Relaxed surfaces of Cs4RbTh10Ga24 (Pmm2)

Miller indices refer to the conventional cell with roughly a = 8.5 Å, b = 36.4 Å, c = 7.3 Å. A slab's termination, or an adsorbate's site, needn't be the most stable one. Unless it was free, the lattice is the bulk crystal's, which may come from another functional.

A (010) slab (8 Cs, 48 Ga, 2 Rb and 20 Th atoms), relaxed in r2SCAN+rVV10 with the first 76 atoms held:
78
Lattice="7.3531 0 0 0 8.4925 0 0 0 52.8691" pbc="T T F"
Cs 0.056 4.246 12.943
Cs 3.693 2.108 12.958
Cs 3.693 6.385 12.958
Rb 7.349 0 13.195
Ga 2.47 0 15.878
Ga 4.92 0 15.885
Ga 1.245 2.125 15.878
Ga 6.146 2.126 15.875
Ga 2.473 4.246 15.877
Ga 4.921 4.246 15.866
Ga 1.245 6.368 15.878
Ga 6.146 6.367 15.875
Th 0.019 0 17.947
Th 3.696 2.124 17.941
Th 0.019 4.246 17.94
Th 3.696 6.368 17.941
Ga 2.471 0 20.058
Ga 4.921 0 20.061
Ga 1.245 2.123 20.058
Ga 6.147 2.123 20.058
Ga 2.47 4.246 20.061
Ga 4.921 4.246 20.058
Ga 1.245 6.369 20.058
Ga 6.147 6.369 20.058
Th 0.02 0 22.191
Th 3.696 2.123 22.192
Th 0.019 4.246 22.192
Th 3.696 6.369 22.192
Ga 2.471 0 24.312
Ga 4.921 0 24.313
Ga 1.245 2.123 24.312
Ga 6.147 2.123 24.312
Ga 2.47 4.246 24.312
Ga 4.921 4.246 24.312
Ga 1.245 6.369 24.312
Ga 6.147 6.369 24.312
Th 0.02 0 26.435
Th 3.696 2.123 26.435
Th 0.019 4.246 26.435
Th 3.696 6.369 26.435
Ga 2.471 0 28.557
Ga 4.921 0 28.556
Ga 1.245 2.123 28.557
Ga 6.147 2.123 28.557
Ga 2.47 4.246 28.557
Ga 4.921 4.246 28.557
Ga 1.245 6.369 28.557
Ga 6.147 6.369 28.557
Th 0.02 0 30.678
Th 3.696 2.123 30.677
Th 0.019 4.246 30.677
Th 3.696 6.369 30.677
Ga 2.471 0 32.811
Ga 4.921 0 32.808
Ga 1.245 2.123 32.811
Ga 6.147 2.123 32.811
Ga 2.47 4.246 32.808
Ga 4.921 4.246 32.811
Ga 1.245 6.369 32.811
Ga 6.147 6.369 32.811
Th 0.019 0 34.922
Th 3.696 2.124 34.928
Th 0.019 4.246 34.929
Th 3.696 6.368 34.928
Ga 2.47 0 36.991
Ga 4.92 0 36.984
Ga 1.245 2.125 36.991
Ga 6.146 2.126 36.994
Ga 2.473 4.246 36.992
Ga 4.921 4.246 37.003
Ga 1.245 6.368 36.991
Ga 6.146 6.367 36.994
Rb 7.349 0 39.674
Cs 3.693 2.108 39.912
Cs 0.056 4.246 39.926
Cs 3.693 6.385 39.912
Cs 6.097 4.246 8.378
Cs 0.155 0 44.349

A (010) slab (8 Cs, 48 Ga, 2 Rb and 20 Th atoms, net moment 0.4 μB), relaxed in r2SCAN+rVV10 with the first 64 atoms held:
78
Lattice="7.3531 0 0 0 8.4925 0 0 0 48.1163" pbc="T T F"
Cs 0.056 4.246 12.943
Cs 3.693 2.108 12.958
Cs 3.693 6.385 12.958
Rb 7.349 0 13.195
Ga 2.47 0 15.878
Ga 4.92 0 15.885
Ga 1.245 2.125 15.878
Ga 6.146 2.126 15.875
Ga 2.473 4.246 15.877
Ga 4.921 4.246 15.866
Ga 1.245 6.368 15.878
Ga 6.146 6.367 15.875
Th 0.019 0 17.947
Th 3.696 2.124 17.941
Th 0.019 4.246 17.94
Th 3.696 6.368 17.941
Ga 2.471 0 20.058
Ga 4.921 0 20.061
Ga 1.245 2.123 20.058
Ga 6.147 2.123 20.058
Ga 2.47 4.246 20.061
Ga 4.921 4.246 20.058
Ga 1.245 6.369 20.058
Ga 6.147 6.369 20.058
Th 0.02 0 22.191
Th 3.696 2.123 22.192
Th 0.019 4.246 22.192
Th 3.696 6.369 22.192
Ga 2.471 0 24.312
Ga 4.921 0 24.313
Ga 1.245 2.123 24.312
Ga 6.147 2.123 24.312
Ga 2.47 4.246 24.312
Ga 4.921 4.246 24.312
Ga 1.245 6.369 24.312
Ga 6.147 6.369 24.312
Th 0.02 0 26.435
Th 3.696 2.123 26.435
Th 0.019 4.246 26.435
Th 3.696 6.369 26.435
Ga 2.471 0 28.557
Ga 4.921 0 28.556
Ga 1.245 2.123 28.557
Ga 6.147 2.123 28.557
Ga 2.47 4.246 28.557
Ga 4.921 4.246 28.557
Ga 1.245 6.369 28.557
Ga 6.147 6.369 28.557
Th 0.02 0 30.678
Th 3.696 2.123 30.677
Th 0.019 4.246 30.677
Th 3.696 6.369 30.677
Ga 2.471 0 32.811
Ga 4.921 0 32.808
Ga 1.245 2.123 32.811
Ga 6.147 2.123 32.811
Ga 2.47 4.246 32.808
Ga 4.921 4.246 32.811
Ga 1.245 6.369 32.811
Ga 6.147 6.369 32.811
Th 0.019 0 34.922
Th 3.696 2.124 34.928
Th 0.019 4.246 34.929
Th 3.696 6.368 34.928
Cs 4.737 4.246 8.166
Cs 0.997 0 8.368
Ga 2.471 0 36.989
Ga 4.921 0 36.989
Ga 1.246 2.125 36.992
Ga 6.146 2.125 36.992
Ga 2.472 4.246 36.998
Ga 4.92 4.246 36.998
Ga 1.246 6.368 36.992
Ga 6.146 6.368 36.992
Rb 0.019 0 39.678
Cs 3.696 2.117 39.883
Cs 0.02 4.246 39.882
Cs 3.696 6.376 39.883
